Relaxed surfaces of LiGa2 (P63/mmc)

Miller indices refer to the conventional cell with roughly a = 4.3 Å, c = 6.4 Å. A slab's termination, or an adsorbate's site, needn't be the most stable one. Unless it was free, the lattice is the bulk crystal's, which may come from another functional.

A (0001) slab (16 Ga and 8 Li atoms), relaxed in r2SCAN:
24
Lattice="4.2795 0 0 0 7.4124 0 0 0 26.9057" pbc="T T F"
Li 0 0.025 7.466
Ga 0 4.904 8.548
Ga 2.14 1.248 8.688
Ga 2.14 6.165 8.71
Ga 0 2.47 8.902
Li 2.14 3.704 10.212
Li 0 0.015 10.368
Ga 2.14 6.184 11.429
Ga 0 2.467 11.602
Ga 0 4.958 12.038
Ga 2.14 1.212 12.161
Li 2.14 3.708 13.401
Li 0 0.002 13.505
Ga 0 4.918 14.744
Ga 2.14 1.251 14.868
Ga 2.14 6.173 15.304
Ga 0 2.478 15.477
Li 2.14 3.721 16.538
Li 0 7.41 16.694
Ga 2.14 6.176 18.004
Ga 0 2.459 18.195
Ga 0 4.955 18.218
Ga 2.14 1.198 18.357
Li 2.14 3.731 19.44

A (0001) slab (8 Ga and 4 Li atoms), relaxed in r2SCAN with the first 6 atoms held:
12
Lattice="4.2795 0 0 -2.1398 3.7062 0 0 0 25.55" pbc="T T F"
Ga 2.14 1.235 10.241
Ga 0 2.471 10.741
Li 0 0 12.097
Ga 0 2.471 13.453
Ga 2.14 1.235 13.953
Li 0 0 15.309
Ga 0 2.471 7.382
Ga 2.14 1.235 7.523
Li 0 0 8.891
Ga 2.14 1.235 16.821
Ga 0 2.471 17.041
Li 0 0 18.214

A (10-13) slab (24 Ga and 12 Li atoms), relaxed in r2SCAN:
36
Lattice="4.2795 0 0 2.1398 12.8404 0 0 0 24.9981" pbc="T T F"
Li 4.279 4.352 7.445
Ga 4.278 1.586 7.962
Ga 4.28 7.153 8.085
Li 2.139 8.964 8.239
Ga 2.14 5.744 8.447
Ga 2.138 11.919 8.586
Ga 2.139 3.164 8.682
Ga 4.277 10.703 8.887
Li 2.139 0.611 9.457
Ga 4.28 2.804 10.356
Li 4.279 5.515 10.364
Ga 4.28 8.72 10.443
Ga 2.139 7.284 10.605
Ga 4.279 0.347 11.008
Li 2.139 10.412 11.109
Li 2.14 2.39 12.123
Ga 4.279 12.468 12.162
Ga 2.14 5.506 12.434
Ga 4.279 4.135 12.564
Ga 4.28 10.014 12.836
Li 4.279 7.251 12.875
Li 2.14 12.07 13.889
Ga 2.14 9.295 13.99
Ga 4.281 2.358 14.393
Ga 2.14 0.922 14.555
Li 2.14 4.127 14.634
Ga 2.139 6.838 14.642
Li 4.281 9.031 15.541
Ga 4.282 11.78 16.111
Ga 4.28 6.478 16.316
Ga 2.141 10.563 16.412
Ga 4.279 3.898 16.551
Li 4.28 0.678 16.759
Ga 2.139 2.489 16.913
Ga 2.141 8.055 17.036
Li 2.14 5.289 17.553

A (10-12) slab (20 Ga and 10 Li atoms), relaxed in r2SCAN:
30
Lattice="4.2795 0 0 0 9.808 0 0 0 24.955" pbc="T T F"
Ga 2.14 4.577 7.475
Ga 0 5.82 7.518
Ga 2.14 1.59 7.568
Li 0 3.092 7.609
Li 2.14 7.992 7.569
Ga 0 0.336 8.181
Ga 0 7.785 9.171
Ga 2.14 3.444 9.812
Li 2.14 0.243 10.117
Ga 0 2.084 10.244
Li 0 5.146 10.223
Ga 2.14 7.382 10.563
Ga 2.14 5.194 11.862
Ga 0 0.66 12.338
Li 0 7.386 12.436
Li 2.14 2.431 12.519
Ga 2.14 9.157 12.617
Ga 0 4.624 13.093
Ga 0 2.435 14.392
Li 2.14 4.671 14.732
Ga 2.14 7.733 14.711
Li 0 9.574 14.838
Ga 0 6.373 15.143
Ga 2.14 2.032 15.784
Ga 2.14 9.482 16.774
Li 2.14 6.726 17.345
Li 0 1.825 17.386
Ga 2.14 3.998 17.437
Ga 0 8.227 17.387
Ga 0 5.24 17.48

A (10-11) slab (40 Ga and 20 Li atoms), relaxed in r2SCAN with the first 30 atoms held:
60
Lattice="7.718 0 0 -2.3729 8.2235 0 0 0 30.1104" pbc="T T F"
Ga 3.951 1.14 11.453
Ga 2.764 5.252 11.453
Li 1.636 2.699 11.845
Li 0.449 6.811 11.845
Ga 0.092 0.026 11.988
Ga -1.095 4.138 11.988
Ga 7.039 2.031 13.308
Ga 5.853 6.143 13.308
Li 4.308 3.47 13.45
Li 3.122 7.582 13.45
Ga 3.18 0.918 13.843
Ga 1.994 5.029 13.843
Ga 1.578 2.682 14.663
Ga 0.391 6.794 14.663
Li 0.449 0.13 15.055
Li -0.737 4.241 15.055
Ga 5.437 1.569 15.198
Ga 4.25 5.681 15.198
Ga 4.666 3.574 16.518
Ga 3.48 7.685 16.518
Li 3.122 0.901 16.66
Li 1.935 5.013 16.66
Ga 0.807 2.46 17.053
Ga -0.379 6.572 17.053
Ga 0.391 0.113 17.873
Ga -0.795 4.225 17.873
Li 5.794 1.672 18.265
Li 4.608 5.784 18.265
Ga 3.064 3.111 18.408
Ga 1.877 7.223 18.408
Li 1.655 0.475 7.238
Ga -0.293 2.212 7.707
Ga -1.405 6.193 7.747
Ga 5.802 3.897 8.54
Li 4.496 1.286 8.615
Li 3.242 5.393 8.572
Ga 4.747 8.047 8.633
Ga 1.937 2.769 8.897
Ga 0.784 6.933 8.901
Ga 0.341 4.569 9.913
Ga 1.599 0.456 10.038
Ga 4.132 3.421 10.375
Ga 2.979 7.535 10.372
Li 6.669 1.941 10.472
Li 5.465 6.015 10.479
Li 0.752 2.425 19.695
Li -0.431 6.569 19.697
Ga 3.601 1.032 19.814
Ga 2.373 5.149 19.828
Ga 6.08 3.99 20.205
Ga 4.97 8.104 20.333
Ga 5.758 1.671 21.285
Ga 4.545 5.749 21.284
Li 3.228 3.162 21.423
Li 2.107 7.289 21.485
Ga 1.915 0.555 21.63
Ga 0.616 4.636 21.588
Ga 0.261 2.229 22.477
Ga -0.99 6.479 22.462
Li 6.011 3.964 22.976
